Relaxed crystal structures

Cs2Sr(N3)4 (Cmcm), relaxed in r2SCAN:
{"group": "Cmcm", "cell": {"a": 12.711, "b": 14.549, "c": 11.786}, "sites": [["Cs", "8f", 0, 0.1182, 0.0823], ["Cs", "8g", 0.2446, 0.3802, 0.25], ["Sr", "8f", 0, 0.3654, 0.5788], ["N", "4c", 0, 0.3344, 0.25], ["N", "4c", 0, 0.7697, 0.25], ["N", "4c", 0, 0.8506, 0.25], ["N", "4c", 0, 0.9315, 0.25], ["N", "8d", 0.25, 0.25, 0], ["N", "8e", 0.194, 0, 0], ["N", "8e", 0.2858, 0, 0], ["N", "8e", 0.3787, 0, 0], ["N", "8f", 0, 0.3344, 0.1503], ["N", "8g", 0.1344, 0.591, 0.25], ["N", "8g", 0.1957, 0.1547, 0.25], ["N", "8g", 0.22, 0.6233, 0.25], ["N", "16h", 0.1649, 0.2583, 0.5372]]}

Sr3WN4 (P-421c), relaxed in r2SCAN:
{"group": "P-42_1c", "cell": {"a": 6.305, "c": 6.979}, "sites": [["Sr", "4d", 0, 0.5, 0.3453], ["Sr", "2a", 0, 0, 0], ["W", "2b", 0, 0, 0.5], ["N", "8e", 0.2964, 0.3577, 0.1484]]}

SrCa2Mg6N6 (P-31m), relaxed in r2SCAN:
{"group": "P-31m", "cell": {"a": 6.166, "c": 6.159}, "sites": [["Sr", "1a", 0, 0, 0], ["Ca", "2c", "1/3", "2/3", 0], ["Mg", "6k", 0.3347, 0, 0.6367], ["N", "6k", 0.3365, 0, 0.2722]]}

SrMg2MoN4 (I-42m), relaxed in r2SCAN:
{"group": "I-42m", "cell": {"a": 5.464, "c": 7.406}, "sites": [["Mo", "2a", 0, 0, 0], ["Sr", "2b", 0, 0, 0.5], ["Mg", "4d", 0, 0.5, 0.25], ["N", "8i", 0.1973, 0.1973, 0.145]]}

Li4Sr3Ti2N6 (C2/m), relaxed in r2SCAN:
{"group": "C2/m", "cell": {"a": 6.283, "b": 10.75, "c": 6.088, "beta": 90.64}, "sites": [["Sr", "2a", 0, 0, 0], ["Sr", "4g", 0, 0.325, 0], ["Ti", "4i", 0.3138, 0, 0.6116], ["Li", "8j", 0.3514, 0.3138, 0.614], ["N", "4i", 0.3781, 0, 0.298], ["N", "8j", 0.3181, 0.3509, 0.2763]]}

Sr3Al2N4 (Pnna), relaxed in r2SCAN:
{"group": "Pnna", "cell": {"a": 5.908, "b": 9.98, "c": 9.564}, "sites": [["Sr", "8e", 0.3832, 0.1551, 0.5849], ["Sr", "4c", 0.25, 0, 0.9051], ["Al", "4c", 0.25, 0, 0.2301], ["Al", "4d", 0.3303, 0.25, 0.25], ["N", "8e", 0.4794, 0.0973, 0.3297], ["N", "8e", 0.132, 0.146, 0.1283]]}

Sr3MgTiN4 (Pnna), relaxed in r2SCAN:
{"group": "Pnna", "cell": {"a": 6.027, "b": 10.375, "c": 9.729}, "sites": [["Sr", "8e", 0.3869, 0.154, 0.5846], ["Sr", "4c", 0.25, 0, 0.9036], ["Ti", "4c", 0.25, 0, 0.2341], ["Mg", "4d", 0.3451, 0.25, 0.25], ["N", "8e", 0.4871, 0.0857, 0.3383], ["N", "8e", 0.1217, 0.1352, 0.126]]}

SrZn3ZrN4 (P42/m), relaxed in r2SCAN:
{"group": "P4_2/m", "cell": {"a": 8.483, "c": 6.765}, "sites": [["Sr", "2a", 0, 0, 0], ["Sr", "2f", 0.5, 0.5, 0.25], ["Zr", "4j", 0.1807, 0.3588, 0], ["Zn", "4j", 0.1797, 0.3656, 0.5], ["Zn", "8k", 0.3215, 0.1353, 0.2535], ["N", "4j", 0.4024, 0.2526, 0], ["N", "4j", 0.4062, 0.2449, 0.5], ["N", "8k", 0.0879, 0.2578, 0.2537]]}

SrCa2Mg6N6 (P-3m1), relaxed in r2SCAN:
{"group": "P-3m1", "cell": {"a": 3.557, "c": 18.455}, "sites": [["Sr", "1a", 0, 0, 0], ["Ca", "2c", 0, 0, 0.3367], ["Mg", "2d", "1/3", "2/3", 0.219], ["Mg", "2d", "1/3", "2/3", 0.5457], ["Mg", "2d", "1/3", "2/3", 0.8722], ["N", "2d", "1/3", "2/3", 0.0972], ["N", "2d", "1/3", "2/3", 0.424], ["N", "2d", "1/3", "2/3", 0.7506]]}

SrCa2Mg6N6 (P-3m1), relaxed in r2SCAN:
{"group": "P-3m1", "cell": {"a": 3.556, "c": 36.909}, "sites": [["Sr", "2c", 0, 0, 0.0867], ["Ca", "2c", 0, 0, 0.255], ["Ca", "2c", 0, 0, 0.4184], ["Mg", "2d", "1/3", "2/3", 0.0228], ["Mg", "2d", "1/3", "2/3", 0.1962], ["Mg", "2d", "1/3", "2/3", 0.3596], ["Mg", "2d", "1/3", "2/3", 0.5229], ["Mg", "2d", "1/3", "2/3", 0.6862], ["Mg", "2d", "1/3", "2/3", 0.8494], ["N", "2d", "1/3", "2/3", 0.9619], ["N", "2d", "1/3", "2/3", 0.1353], ["N", "2d", "1/3", "2/3", 0.2987], ["N", "2d", "1/3", "2/3", 0.462], ["N", "2d", "1/3", "2/3", 0.6253], ["N", "2d", "1/3", "2/3", 0.7886]]}
